Relaxed structures from a DFT study of interstitial Na at the intrinsic stacking fault on (111) in Si (Fd-3m)

They can include metastable forms, forms that only their symmetry keeps from distorting, and reference structures, such as a clean host or a free molecule. Many lattices were held, and may come from another functional. Learned potentials proposed many of the starting structures, and made any amorphous part.

A periodic cell with the fault and a point defect at one site (1 Na and 192 Si atoms, charge +1), relaxed in r2SCAN:
193
Lattice="11.54 -6.6626 0 0 13.3252 0 0 0 25.1684" pbc="T T T"
Si 5.769 -3.331 2.337
Si 9.615 -3.331 2.337
Si 0.001 0.002 2.333
Si 3.845 0 2.338
Si 7.689 0.002 2.333
Si 11.538 0 2.337
Si 1.922 3.331 2.337
Si 5.768 3.331 2.337
Si 9.615 3.331 2.337
Si 3.845 6.66 2.333
Si 7.692 6.663 2.337
Si 1.922 9.994 2.337
Si 7.692 -4.442 3.119
Si 1.922 -1.11 3.119
Si 5.768 -1.11 3.119
Si 9.612 -1.108 3.113
Si 0 2.221 3.119
Si 3.845 2.221 3.121
Si 7.691 2.221 3.119
Si 11.539 2.221 3.119
Si 1.922 5.552 3.119
Si 5.768 5.552 3.119
Si 9.619 5.554 3.113
Si 3.845 8.879 3.113
Si 7.693 -4.442 5.473
Si 11.538 -4.443 5.474
Si 5.771 -1.112 5.474
Si 9.607 -1.105 5.465
Si 3.846 2.221 5.477
Si 7.694 2.22 5.474
Si 1.923 5.554 5.474
Si 5.769 5.554 5.474
Si 9.625 5.557 5.465
Si -0.001 8.884 5.473
Si 3.846 8.873 5.465
Si 1.921 12.214 5.474
Si 11.53 -2.215 6.236
Si 7.702 4.447 6.236
Si 3.846 11.093 6.236
Si 9.616 -5.551 6.258
Si 7.692 -2.222 6.258
Si 1.924 1.111 6.259
Si 5.769 1.111 6.258
Si 9.617 1.112 6.258
Si 3.846 4.441 6.258
Si 1.921 7.773 6.258
Si 5.771 7.773 6.258
Si 0 11.103 6.258
Si 9.621 -5.546 8.611
Si 7.685 -2.222 8.611
Si 11.474 -2.183 8.583
Si 1.91 1.103 8.614
Si 5.783 1.102 8.613
Si 9.612 1.117 8.611
Si 3.846 4.457 8.613
Si 7.758 4.479 8.583
Si 1.918 7.766 8.611
Si 5.773 7.765 8.611
Si 3.846 11.028 8.583
Si 0.007 11.105 8.611
Si 9.599 -3.332 9.411
Si 3.847 -0.107 9.374
Si 7.701 -0.005 9.411
Si 11.53 0.015 9.411
Si 9.634 3.331 9.41
Si 1.831 3.384 9.375
Si 5.861 3.384 9.375
Si 3.846 6.671 9.411
Si 7.702 6.677 9.41
Si 11.533 6.658 9.412
Si 1.914 9.978 9.41
Si 5.778 9.978 9.411
Na 3.846 2.221 10.599
Si 9.599 -3.332 11.782
Si 3.848 -0.108 11.816
Si 7.702 -0.006 11.782
Si 11.531 0.015 11.782
Si 9.635 3.331 11.782
Si 1.831 3.385 11.817
Si 5.864 3.385 11.816
Si 3.847 6.671 11.781
Si 7.703 6.678 11.782
Si 11.533 6.658 11.782
Si 1.915 9.978 11.782
Si 5.779 9.977 11.782
Si 9.621 -5.545 12.585
Si 7.685 -2.223 12.585
Si 11.474 -2.183 12.613
Si 1.911 1.103 12.581
Si 5.785 1.102 12.581
Si 9.613 1.118 12.585
Si 3.847 4.457 12.581
Si 7.76 4.48 12.613
Si 1.918 7.765 12.585
Si 5.775 7.765 12.585
Si 3.847 11.027 12.613
Si 0.009 11.104 12.585
Si 9.618 -5.55 14.957
Si 7.691 -2.222 14.957
Si 11.53 -2.215 14.978
Si 1.924 1.11 14.954
Si 5.771 1.11 14.954
Si 9.616 1.113 14.956
Si 3.847 4.442 14.954
Si 7.704 4.448 14.978
Si 1.921 7.771 14.956
Si 5.772 7.771 14.956
Si 0.003 11.104 14.956
Si 3.847 11.092 14.978
Si 0 0 15.742
Si 3.847 -0.002 15.739
Si 7.694 -0.001 15.742
Si 1.923 3.332 15.739
Si 5.772 3.332 15.739
Si 3.847 6.663 15.742
Si 9.61 -3.332 15.752
Si 11.538 0.007 15.752
Si 9.624 3.33 15.752
Si 7.696 6.67 15.752
Si 1.919 9.989 15.752
Si 5.775 9.989 15.752
Si 9.614 -3.332 18.103
Si 0 0 18.096
Si 3.846 -0.001 18.094
Si 7.692 0 18.096
Si 11.539 0.003 18.103
Si 1.922 3.331 18.094
Si 5.77 3.331 18.094
Si 9.619 3.331 18.103
Si 3.846 6.661 18.095
Si 7.694 6.665 18.103
Si 1.921 9.992 18.103
Si 5.771 9.992 18.103
Si 7.693 -4.442 18.887
Si 1.923 -1.111 18.878
Si 5.77 -1.111 18.878
Si 9.615 -1.109 18.88
Si 0 2.221 18.878
Si 3.846 2.221 18.874
Si 7.693 2.221 18.878
Si 1.923 5.552 18.877
Si 5.77 5.552 18.877
Si 9.618 5.553 18.88
Si 0 8.884 18.887
Si 3.846 8.882 18.88
Si 7.692 -4.442 21.239
Si 1.923 -1.11 21.232
Si 5.768 -1.11 21.232
Si 9.614 -1.11 21.234
Si -0.001 2.221 21.232
Si 3.845 2.221 21.229
Si 7.691 2.221 21.232
Si 11.539 2.221 21.239
Si 1.922 5.552 21.232
Si 5.768 5.551 21.232
Si 9.616 5.553 21.234
Si 3.845 8.882 21.234
Si 9.617 -5.552 22.016
Si 3.846 -2.221 22.014
Si 7.691 -2.22 22.016
Si 11.538 -2.221 22.014
Si 1.923 1.111 22.013
Si 5.768 1.111 22.013
Si 9.614 1.111 22.016
Si 3.845 4.441 22.013
Si 7.692 4.442 22.014
Si 1.923 7.772 22.016
Si 5.769 7.772 22.016
Si -0.001 11.105 22.016
Si 9.615 -5.552 24.37
Si 3.845 -2.22 24.369
Si 7.691 -2.22 24.37
Si 11.538 -2.221 24.369
Si 1.923 1.111 24.367
Si 5.767 1.111 24.367
Si 9.614 1.111 24.37
Si 3.845 4.44 24.367
Si 7.691 4.442 24.369
Si 11.539 4.442 24.37
Si 1.922 7.773 24.37
Si 5.768 7.773 24.37
Si 0 0.001 25.149
Si 7.69 0.001 25.149
Si 3.845 6.661 25.149
Si 5.768 -3.331 25.151
Si 9.615 -3.331 25.151
Si 3.845 0.001 25.151
Si 11.538 0 25.151
Si 1.922 3.331 25.151
Si 5.768 3.331 25.151
Si 9.615 3.332 25.151
Si 7.692 6.663 25.151
Si 1.922 9.994 25.151

A periodic cell with the fault and a point defect at one site (1 Na and 192 Si atoms, charge +1), relaxed in r2SCAN:
193
Lattice="11.54 -6.6626 0 0 13.3252 0 0 0 25.1684" pbc="T T T"
Si 9.612 -3.33 2.328
Si 3.846 -0.024 2.311
Si 7.695 -0.002 2.33
Si 11.536 0.002 2.328
Si 1.902 3.343 2.311
Si 5.79 3.343 2.311
Si 9.619 3.333 2.328
Si 3.846 6.666 2.33
Si 7.696 6.665 2.328
Si 11.536 6.661 2.33
Si 1.922 9.989 2.328
Si 5.769 9.99 2.328
Si 3.846 2.221 3.005
Si 7.692 -4.442 3.116
Si 11.532 -4.443 3.11
Si 5.774 -1.116 3.11
Si 9.617 -1.111 3.117
Si 7.699 2.219 3.11
Si 1.92 5.558 3.11
Si 5.772 5.558 3.11
Si 9.615 5.551 3.117
Si -0.001 8.883 3.116
Si 3.846 8.885 3.117
Si 1.918 12.209 3.11
Si 3.846 2.221 5.324
Si 7.693 -4.442 5.471
Si 11.519 -4.436 5.464
Si 5.775 -1.132 5.464
Si 9.618 -1.112 5.472
Si 7.714 2.226 5.464
Si 1.908 5.567 5.464
Si 5.785 5.567 5.464
Si 9.614 5.551 5.472
Si 0 8.883 5.471
Si 3.846 8.885 5.471
Si 1.918 12.194 5.464
Si 1.883 1.087 6.229
Si 5.81 1.087 6.228
Si 3.846 4.488 6.229
Si 3.846 -2.222 6.263
Si 7.701 -2.226 6.261
Si 9.625 1.106 6.261
Si -0.001 4.442 6.263
Si 7.694 4.442 6.263
Si 11.532 4.437 6.261
Si 1.923 7.782 6.261
Si 5.77 7.782 6.261
Si 9.608 7.768 6.261
Na 3.846 2.221 7.823
Si 7.703 -2.243 8.615
Si 11.524 -2.212 8.617
Si 9.64 1.112 8.615
Si 11.53 4.42 8.615
Si 7.71 4.451 8.617
Si 1.909 7.792 8.615
Si 5.784 7.792 8.615
Si 9.593 7.775 8.615
Si 3.847 11.085 8.617
Si 1.803 1.041 8.665
Si 5.89 1.041 8.665
Si 3.847 4.581 8.665
Si 5.777 -3.325 9.421
Si 9.619 -3.341 9.42
Si 3.847 -0.042 9.442
Si 9.614 3.322 9.42
Si 1.888 3.352 9.442
Si 5.806 3.352 9.442
Si 0.009 6.665 9.421
Si 7.684 6.665 9.42
Si 1.916 10.001 9.42
Si 7.781 -0.051 9.45
Si 11.453 6.612 9.451
Si 3.847 6.764 9.451
Si 5.772 -3.33 11.792
Si 9.617 -3.333 11.792
Si 3.847 -0.007 11.806
Si 7.705 -0.007 11.814
Si 1.917 3.335 11.806
Si 5.776 3.335 11.806
Si 9.616 3.329 11.792
Si 0.002 6.663 11.792
Si 3.847 6.676 11.814
Si 7.691 6.663 11.792
Si 11.528 6.656 11.814
Si 1.922 9.995 11.792
Si 7.695 -2.229 12.591
Si 11.534 -2.218 12.589
Si 1.92 1.108 12.581
Si 5.773 1.108 12.582
Si 9.624 1.112 12.591
Si 3.846 4.445 12.582
Si 7.699 4.445 12.589
Si 11.538 4.434 12.591
Si 1.918 7.778 12.591
Si 5.775 7.778 12.591
Si 9.609 7.775 12.591
Si 3.847 11.097 12.589
Si 9.614 -5.551 14.96
Si 7.693 -2.223 14.96
Si 11.538 -2.22 14.959
Si 1.922 1.11 14.954
Si 5.771 1.11 14.954
Si 9.619 1.111 14.96
Si 3.846 4.443 14.954
Si 7.695 4.443 14.959
Si 1.921 7.775 14.96
Si 5.772 7.775 14.96
Si -0.001 11.102 14.96
Si 3.846 11.102 14.959
Si 5.77 -3.331 15.746
Si 9.617 -3.331 15.746
Si -0.001 0 15.74
Si 3.847 0 15.739
Si 7.694 0 15.74
Si 1.923 3.332 15.738
Si 5.77 3.332 15.739
Si 9.617 3.331 15.746
Si 0 6.663 15.746
Si 3.847 6.664 15.74
Si 7.693 6.663 15.746
Si 1.923 9.994 15.746
Si 5.769 -3.331 18.096
Si 9.616 -3.331 18.096
Si 0 0.001 18.092
Si 3.846 0.001 18.091
Si 7.692 0.001 18.092
Si 1.923 3.331 18.091
Si 5.769 3.331 18.092
Si 9.616 3.331 18.096
Si -0.001 6.663 18.096
Si 3.846 6.662 18.092
Si 7.693 6.663 18.096
Si 1.923 9.994 18.096
Si 7.693 -4.442 18.876
Si 1.923 -1.11 18.873
Si 5.769 -1.11 18.873
Si 9.615 -1.109 18.873
Si 0 2.221 18.873
Si 3.846 2.221 18.873
Si 7.692 2.221 18.873
Si 1.923 5.552 18.873
Si 5.769 5.552 18.873
Si 9.618 5.553 18.873
Si -0.001 8.884 18.876
Si 3.846 8.882 18.873
Si 7.692 -4.442 21.229
Si 1.923 -1.11 21.226
Si 5.769 -1.11 21.226
Si 9.613 -1.109 21.225
Si -0.001 2.221 21.226
Si 3.846 2.221 21.227
Si 7.692 2.221 21.226
Si 1.922 5.552 21.226
Si 5.769 5.552 21.226
Si 9.618 5.554 21.226
Si -0.001 8.884 21.229
Si 3.846 8.881 21.226
Si 9.617 -5.551 22.008
Si 7.692 -2.22 22.008
Si 11.537 -2.219 22.003
Si 1.922 1.111 22.007
Si 5.769 1.111 22.007
Si 9.615 1.111 22.008
Si 3.846 4.442 22.007
Si 7.695 4.443 22.003
Si 1.923 7.772 22.008
Si 5.769 7.772 22.008
Si 0 11.105 22.008
Si 3.846 11.102 22.003
Si 9.616 -5.551 24.362
Si 7.691 -2.221 24.361
Si 11.533 -2.217 24.355
Si 1.92 1.109 24.36
Si 5.771 1.109 24.36
Si 9.615 1.111 24.362
Si 3.846 4.444 24.36
Si 7.698 4.445 24.355
Si 1.922 7.772 24.362
Si 5.769 7.772 24.361
Si 0 11.104 24.362
Si 3.846 11.097 24.354
Si 9.614 -3.33 25.142
Si 3.846 -0.008 25.129
Si 7.693 -0.001 25.144
Si 11.538 0.001 25.143
Si 1.916 3.335 25.129
Si 5.776 3.335 25.129
Si 9.617 3.332 25.142
Si 3.846 6.664 25.144
Si 7.694 6.664 25.142
Si 11.538 6.662 25.144
Si 1.922 9.992 25.142
Si 5.769 9.992 25.142

A periodic cell with the fault and a point defect at one site (1 Na and 192 Si atoms, charge +1), relaxed in r2SCAN:
193
Lattice="11.54 -6.6626 0 0 13.3252 0 0 0 25.1684" pbc="T T T"
Si 5.775 -3.335 2.325
Si 9.615 -3.335 2.319
Si 3.854 -0.009 2.32
Si 7.688 0.002 2.314
Si 1.928 3.328 2.325
Si 5.781 3.328 2.32
Si 9.621 3.328 2.325
Si 0.002 6.664 2.319
Si 3.854 6.664 2.32
Si 7.708 6.665 2.314
Si 1.928 9.979 2.314
Si 0.002 13.316 2.319
Si 7.697 -4.444 3.11
Si 5.775 -1.116 3.11
Si 9.611 -1.108 3.085
Si 0 2.215 3.093
Si 3.856 2.215 3.094
Si 7.7 2.218 3.11
Si 9.622 5.547 3.11
Si 1.928 5.554 3.094
Si 5.785 5.555 3.085
Si 0.003 8.881 3.11
Si 3.853 8.881 3.11
Si 1.928 12.2 3.085
Si 11.509 -4.466 5.442
Si 9.534 -1.064 5.433
Si 3.886 2.197 5.443
Si 1.927 5.59 5.442
Si 5.86 5.599 5.433
Si 1.927 12.112 5.433
Si 7.7 -4.437 5.465
Si 5.765 -1.116 5.465
Si 7.694 2.226 5.465
Si 11.538 2.211 5.465
Si 9.629 5.547 5.465
Si 3.856 8.874 5.465
Si 11.425 -2.155 6.213
Si 1.928 0.971 6.215
Si 3.969 4.507 6.215
Si 7.674 -2.226 6.265
Si 5.79 1.098 6.265
Si 9.611 1.129 6.265
Si 7.721 4.437 6.265
Si 11.531 4.42 6.265
Si 1.927 7.788 6.265
Si 5.784 7.791 6.265
Si 9.605 7.761 6.264
Si 3.864 11.082 6.266
Na 1.926 3.328 7.065
Si 9.62 -5.555 8.618
Si 7.688 -2.219 8.619
Si 5.773 1.108 8.619
Si 9.612 1.112 8.619
Si 7.705 4.444 8.619
Si 1.927 7.77 8.619
Si 5.782 7.775 8.619
Si 0.004 11.092 8.619
Si 3.85 11.092 8.619
Si 11.503 -2.2 8.651
Si 1.927 1.061 8.652
Si 3.89 4.462 8.651
Si 5.774 -3.334 9.412
Si 9.599 -3.338 9.42
Si 3.865 -0.019 9.421
Si 7.695 -0.001 9.413
Si 11.537 0.017 9.421
Si 5.795 3.324 9.421
Si 9.62 3.329 9.412
Si 11.529 6.644 9.421
Si 3.857 6.68 9.421
Si 7.7 6.662 9.413
Si 1.927 9.988 9.413
Si 1.927 3.329 9.563
Si 5.774 -3.334 11.783
Si 9.615 -3.337 11.791
Si 3.857 -0.006 11.791
Si 7.699 -0.003 11.784
Si 5.781 3.326 11.791
Si 9.621 3.329 11.783
Si 0.004 6.667 11.791
Si 3.851 6.667 11.791
Si 7.697 6.66 11.784
Si 11.538 6.656 11.791
Si 1.928 9.993 11.784
Si 1.928 3.329 11.894
Si 7.694 -2.222 12.578
Si 11.524 -2.212 12.596
Si 1.928 1.084 12.596
Si 5.778 1.106 12.581
Si 9.618 1.11 12.578
Si 7.701 4.44 12.578
Si 3.871 4.451 12.596
Si 1.927 7.774 12.582
Si 5.777 7.773 12.578
Si 9.617 7.769 12.581
Si 0.003 11.098 12.578
Si 3.851 11.098 12.578
Si 7.696 -2.223 14.949
Si 9.62 1.109 14.949
Si 7.7 4.44 14.949
Si 5.776 7.771 14.949
Si 0.005 11.1 14.949
Si 3.852 11.1 14.949
Si 9.621 -5.555 14.952
Si 11.539 -2.22 14.963
Si 1.928 1.1 14.963
Si 5.775 1.108 14.952
Si 3.858 4.443 14.963
Si 1.928 7.771 14.952
Si 5.775 -3.334 15.735
Si 9.617 -3.335 15.739
Si 3.855 -0.006 15.739
Si 7.699 -0.003 15.736
Si 1.928 3.329 15.734
Si 5.78 3.328 15.739
Si 9.622 3.329 15.735
Si 0.004 6.665 15.739
Si 3.853 6.665 15.739
Si 7.698 6.66 15.736
Si 1.928 9.992 15.736
Si 0.002 13.319 15.739
Si 5.775 -3.334 18.087
Si 9.62 -3.334 18.09
Si 3.853 -0.004 18.09
Si 7.699 -0.003 18.088
Si 1.928 3.329 18.086
Si 5.777 3.328 18.09
Si 9.622 3.329 18.087
Si 0.004 6.662 18.09
Si 3.852 6.662 18.09
Si 7.698 6.66 18.088
Si 1.928 9.992 18.088
Si 0.004 13.321 18.09
Si 7.697 -4.445 18.869
Si 1.928 -1.113 18.869
Si 5.776 -1.114 18.869
Si 9.622 -1.113 18.869
Si 0.005 2.218 18.867
Si 3.852 2.218 18.867
Si 7.7 2.218 18.869
Si 1.928 5.55 18.867
Si 5.775 5.55 18.869
Si 9.62 5.549 18.869
Si 0.005 8.882 18.869
Si 3.852 8.882 18.869
Si 7.698 -4.445 21.221
Si 1.928 -1.113 21.223
Si 5.775 -1.114 21.221
Si 9.622 -1.113 21.222
Si 0.006 2.219 21.22
Si 3.851 2.219 21.22
Si 7.699 2.218 21.221
Si 1.928 5.548 21.22
Si 5.775 5.549 21.222
Si 9.622 5.549 21.221
Si 0.005 8.881 21.221
Si 3.852 8.881 21.222
Si 9.623 -5.554 21.999
Si 3.852 -2.224 22.003
Si 7.698 -2.224 22.002
Si 1.929 1.108 22.002
Si 5.774 1.108 21.999
Si 9.622 1.108 22.002
Si 0.006 4.439 22.002
Si 3.852 4.439 22.002
Si 7.699 4.439 22.002
Si 1.929 7.769 21.999
Si 5.775 7.771 22.002
Si 0.005 11.101 22.002
Si 9.624 -5.554 24.351
Si 7.696 -2.223 24.355
Si 1.928 1.107 24.356
Si 5.772 1.109 24.352
Si 9.62 1.108 24.355
Si 0.005 4.439 24.356
Si 3.852 4.439 24.356
Si 7.7 4.439 24.355
Si 1.928 7.767 24.352
Si 5.776 7.771 24.355
Si 0.005 11.099 24.355
Si 3.852 11.099 24.356
Si 5.775 -3.334 25.139
Si 9.62 -3.333 25.134
Si 3.852 -0.005 25.135
Si 7.694 -0.001 25.131
Si 1.928 3.328 25.138
Si 5.776 3.329 25.135
Si 9.622 3.328 25.139
Si 0.004 6.66 25.134
Si 3.853 6.66 25.135
Si 7.703 6.662 25.131
Si 1.928 9.986 25.131
Si 0.005 13.32 25.134
